Relaxed structures: Pm-3m LaB6(111) on Fm-3m TiN(100)

3 cells of LaB6(111) on 10 of TiN(100), with [10-1] along [011]; the film is strained by +2.0% and −1.8% in the plane and −0.1% along its normal. The learned potential PET-MAD placed the film on the substrate, for up to three pairs of terminations. DFT then relaxed up to 6 Å on each side of the interface, with the rest of the substrate held and the rest of the film rigid, and the same atoms of each slab alone.

The interface (90 B, 15 La, 60 N and 60 Ti atoms), relaxed in r2SCAN+rVV10:
225
Lattice="-5.9858 0 0 -2.9929 -14.9645 0 0 0 38.4" pbc="T T F"
N -5.984 -11.972 7.568
N -2.991 -11.972 7.568
N -5.984 -8.979 7.568
N -2.991 -8.979 7.568
N -5.984 -5.986 7.568
N -2.991 -5.986 7.568
N -5.984 -2.993 7.568
N -2.991 -2.993 7.568
N -5.984 0 7.568
N -2.991 0 7.568
Ti -7.482 -13.471 7.75
Ti -4.489 -13.471 7.75
Ti -7.482 -10.478 7.75
Ti -4.489 -10.478 7.75
Ti -4.489 -7.485 7.75
Ti -1.496 -7.485 7.75
Ti -4.489 -4.492 7.75
Ti -1.496 -4.492 7.75
Ti -4.489 -1.499 7.75
Ti -1.496 -1.499 7.75
N -7.482 -13.47 9.731
N -4.49 -13.47 9.731
N -7.482 -10.477 9.731
N -4.49 -10.477 9.731
N -4.49 -7.484 9.731
N -1.497 -7.484 9.731
N -4.49 -4.491 9.731
N -1.497 -4.491 9.731
N -4.49 -1.498 9.731
N -1.497 -1.498 9.731
Ti -5.988 -11.974 9.751
Ti -2.995 -11.974 9.751
Ti -5.988 -8.981 9.751
Ti -2.995 -8.981 9.751
Ti -5.988 -5.988 9.751
Ti -2.995 -5.988 9.751
Ti -5.988 -2.995 9.751
Ti -2.995 -2.995 9.751
Ti -2.995 -0.002 9.751
Ti -0.002 -0.002 9.751
Ti -7.485 -13.468 11.831
Ti -4.492 -13.468 11.831
Ti -7.485 -10.475 11.831
Ti -4.492 -10.475 11.831
Ti -4.492 -7.482 11.831
Ti -1.499 -7.482 11.831
Ti -4.492 -4.49 11.831
Ti -1.499 -4.49 11.831
Ti -4.492 -1.497 11.831
Ti -1.499 -1.497 11.831
N -5.986 -11.973 11.861
N -2.993 -11.973 11.861
N -5.986 -8.98 11.861
N -2.993 -8.98 11.861
N -5.986 -5.987 11.861
N -2.993 -5.987 11.861
N -5.986 -2.994 11.861
N -2.993 -2.994 11.861
N -2.993 -0.001 11.861
N 0 -0.001 11.861
N -4.491 -13.462 13.943
N -4.491 -7.489 13.915
N -1.498 -7.493 13.931
N -4.491 -4.492 13.93
N -1.499 -4.495 13.936
N -4.491 -1.498 13.926
N -1.498 -1.495 13.907
Ti -5.988 -14.958 13.974
Ti -2.995 -14.959 13.973
N -7.484 -13.463 13.957
Ti -5.992 -11.967 13.999
Ti -2.991 -11.968 13.999
N -7.484 -10.484 13.98
N -4.491 -10.485 13.966
Ti -5.99 -8.999 13.991
Ti -2.992 -9 13.992
Ti -5.99 -5.989 13.963
Ti -2.993 -5.991 13.963
Ti -5.989 -2.997 13.965
Ti -2.993 -2.997 13.965
Ti -4.491 -7.49 16.011
Ti -1.497 -7.469 16.043
Ti -4.492 -4.49 16.043
Ti -4.491 -1.514 16.037
Ti -1.499 -1.531 15.996
Ti -7.483 -13.445 16.111
Ti -4.492 -13.438 16.058
Ti -7.484 -10.514 16.105
Ti -4.49 -10.51 16.125
N -5.989 -8.991 16.1
N -2.992 -8.99 16.098
N -5.99 -5.987 16.056
N -2.992 -5.987 16.055
Ti -1.497 -4.493 16.067
N -5.984 -3.005 16.074
N -2.998 -3.006 16.075
N -5.985 -0.001 16.065
N -2.997 -0.001 16.064
N -5.989 -11.979 16.158
N -2.993 -11.98 16.158
N -4.49 -7.476 18.014
N -1.498 -1.523 17.967
Ti -5.986 -8.879 18.095
Ti -2.995 -8.879 18.093
N -1.498 -7.467 18.144
Ti -5.951 -6.007 18.11
Ti -3.032 -6.008 18.11
N -4.49 -4.461 18.123
Ti -5.984 -2.98 18.113
Ti -2.998 -2.982 18.112
Ti -2.944 -0.053 18.072
Ti -0.053 -0.053 18.073
N -7.485 -13.574 18.222
N -4.491 -13.48 18.184
N -4.491 -1.508 18.18
Ti -5.971 -12.027 18.283
Ti -3.01 -12.032 18.282
N -7.484 -10.454 18.316
N -4.49 -10.441 18.336
N -1.499 -4.516 18.269
B -7.482 -10.614 19.924
B -4.491 -5.67 20.398
B -5.333 -7.083 20.486
B -3.648 -7.083 20.487
B -2.326 -2.059 20.545
B -0.672 -2.06 20.545
B -1.499 -0.62 20.494
B -8.298 -12.027 20.609
B -6.67 -12.028 20.608
La -7.484 -14.887 21.006
La -4.492 -10.002 20.971
La -1.499 -4.86 20.957
B -7.483 -9.276 21.112
B -6.596 -7.77 21.293
B -2.386 -7.771 21.293
B -4.491 -4.283 21.3
B -5.376 -2.762 21.322
B -3.607 -2.762 21.321
B -4.491 -14.216 21.362
B -5.38 -12.705 21.398
B -3.602 -12.704 21.398
B -6.599 -8.861 22.692
B -2.383 -8.861 22.693
B -5.379 -13.76 22.83
B -3.604 -13.761 22.828
B -1.499 -7.333 22.758
B -5.382 -3.809 22.764
B -3.599 -3.809 22.763
B -4.492 -2.299 22.795
B -4.492 -12.265 22.856
La -7.485 -11.631 23.344
La -4.492 -6.624 23.28
La -1.5 -1.604 23.298
B -5.384 -9.437 23.725
B -3.599 -9.436 23.726
B -6.596 -4.454 23.736
B -2.387 -4.455 23.735
B -8.373 -14.414 23.768
B -6.597 -14.412 23.769
B -4.492 -10.94 23.805
B -1.499 -5.997 23.763
B -4.492 -0.973 23.781
B -7.486 -13.907 25.203
B -5.387 -10.408 25.202
B -3.597 -10.408 25.201
B -4.493 -8.895 25.167
B -6.593 -5.447 25.189
B -2.391 -5.448 25.189
B -1.5 -3.931 25.174
B -5.382 -0.453 25.21
B -3.602 -0.453 25.209
La -4.493 -13.227 25.686
La -7.486 -8.239 25.686
La -4.493 -3.251 25.686
B -7.486 -12.569 26.167
B -6.616 -11.054 26.152
B -2.369 -11.051 26.151
B -4.494 -7.58 26.167
B -5.362 -6.063 26.151
B -3.623 -6.066 26.152
B -1.501 -2.592 26.167
B -2.369 -1.074 26.151
B -0.63 -1.078 26.152
B -8.375 -12.059 27.607
B -6.599 -12.059 27.608
B -7.488 -10.551 27.606
B -5.382 -7.071 27.607
B -3.606 -7.071 27.608
B -4.495 -5.563 27.606
B -2.389 -2.082 27.607
B -0.614 -2.083 27.608
B -1.502 -0.575 27.606
La -7.482 -14.889 28.025
La -4.489 -9.901 28.025
La -1.496 -4.912 28.025
B -4.493 -14.195 28.589
B -5.37 -12.704 28.576
B -3.617 -12.705 28.574
B -7.486 -9.207 28.589
B -6.61 -7.717 28.574
B -2.377 -7.715 28.576
B -4.493 -4.219 28.589
B -5.37 -2.727 28.576
B -3.617 -2.729 28.574
B -5.363 -13.681 30.066
B -3.621 -13.682 30.066
B -4.492 -12.204 30.054
B -6.614 -8.694 30.066
B -2.37 -8.693 30.066
B -1.499 -7.216 30.054
B -5.363 -3.705 30.066
B -3.621 -3.706 30.066
B -4.492 -2.228 30.054
La -7.496 -11.533 30.38
La -4.503 -6.545 30.38
La -1.51 -1.557 30.38
B -8.295 -14.36 30.786
B -6.672 -14.358 30.792
B -4.489 -10.759 30.785
B -5.302 -9.372 30.786
B -3.679 -9.37 30.792
B -1.496 -5.771 30.785
B -6.672 -4.382 30.792
B -2.309 -4.384 30.786
B -4.489 -0.783 30.785

The strained slab of Pm-3m LaB6(111) alone (90 B and 15 La atoms), relaxed in r2SCAN+rVV10:
105
Lattice="-5.9858 0 0 -2.9929 -14.9645 0 0 0 24" pbc="T T F"
B -8.293 -12.174 6.874
B -6.674 -12.174 6.876
B -7.484 -10.776 6.879
B -5.3 -7.186 6.874
B -3.681 -7.186 6.876
B -4.491 -5.788 6.879
B -2.307 -2.198 6.874
B -0.688 -2.198 6.876
B -1.498 -0.8 6.879
La -4.49 -9.993 7.318
La -1.497 -5.005 7.318
La -4.49 -0.017 7.318
B -5.367 -12.837 7.635
B -3.613 -12.837 7.634
B -6.606 -7.849 7.634
B -2.374 -7.849 7.635
B -5.367 -2.861 7.635
B -3.613 -2.861 7.634
B -4.49 -14.34 7.663
B -7.483 -9.352 7.663
B -4.49 -4.364 7.663
B -5.38 -13.82 9.106
B -3.598 -13.821 9.104
B -4.489 -12.31 9.09
B -6.591 -8.833 9.104
B -2.387 -8.832 9.106
B -1.496 -7.322 9.09
B -5.38 -3.844 9.106
B -3.598 -3.845 9.104
B -4.489 -2.334 9.09
La -7.481 -11.634 9.684
La -4.488 -6.646 9.684
La -1.495 -1.658 9.684
B -8.371 -14.449 10.078
B -6.593 -14.448 10.079
B -4.489 -10.985 10.089
B -5.378 -9.461 10.078
B -3.6 -9.46 10.079
B -1.496 -5.997 10.089
B -6.593 -4.471 10.079
B -2.385 -4.473 10.078
B -4.489 -1.009 10.089
B -7.482 -13.941 11.515
B -5.38 -10.468 11.525
B -3.597 -10.466 11.524
B -4.489 -8.952 11.515
B -6.59 -5.478 11.524
B -2.388 -5.48 11.525
B -1.496 -3.964 11.515
B -5.38 -0.491 11.525
B -3.597 -0.49 11.524
La -4.49 -13.267 12.012
La -7.482 -8.279 12.012
La -4.49 -3.291 12.012
B -7.483 -12.609 12.494
B -6.612 -11.094 12.479
B -2.365 -11.091 12.478
B -4.49 -7.62 12.494
B -5.358 -6.102 12.478
B -3.62 -6.106 12.479
B -1.497 -2.632 12.494
B -2.365 -1.114 12.478
B -0.627 -1.118 12.479
B -8.371 -12.099 13.933
B -6.596 -12.099 13.935
B -7.484 -10.591 13.933
B -5.378 -7.11 13.933
B -3.603 -7.111 13.935
B -4.492 -5.603 13.933
B -2.385 -2.122 13.933
B -0.61 -2.123 13.935
B -1.499 -0.615 13.933
La -7.479 -14.929 14.352
La -4.486 -9.94 14.352
La -1.493 -4.952 14.352
B -4.489 -14.235 14.916
B -5.367 -12.743 14.903
B -3.614 -12.745 14.901
B -7.482 -9.247 14.916
B -6.606 -7.757 14.901
B -2.374 -7.755 14.903
B -4.489 -4.259 14.916
B -5.367 -2.767 14.903
B -3.614 -2.769 14.901
B -5.359 -13.721 16.393
B -3.617 -13.722 16.393
B -4.488 -12.244 16.38
B -6.61 -8.734 16.393
B -2.366 -8.733 16.393
B -1.495 -7.256 16.38
B -5.359 -3.744 16.393
B -3.617 -3.746 16.393
B -4.488 -2.268 16.38
La -7.492 -11.573 16.706
La -4.5 -6.585 16.706
La -1.507 -1.596 16.706
B -8.291 -14.4 17.112
B -6.669 -14.398 17.118
B -4.485 -10.799 17.112
B -5.298 -9.412 17.112
B -3.676 -9.41 17.118
B -1.492 -5.811 17.112
B -6.669 -4.422 17.118
B -2.306 -4.423 17.112
B -4.485 -0.823 17.112
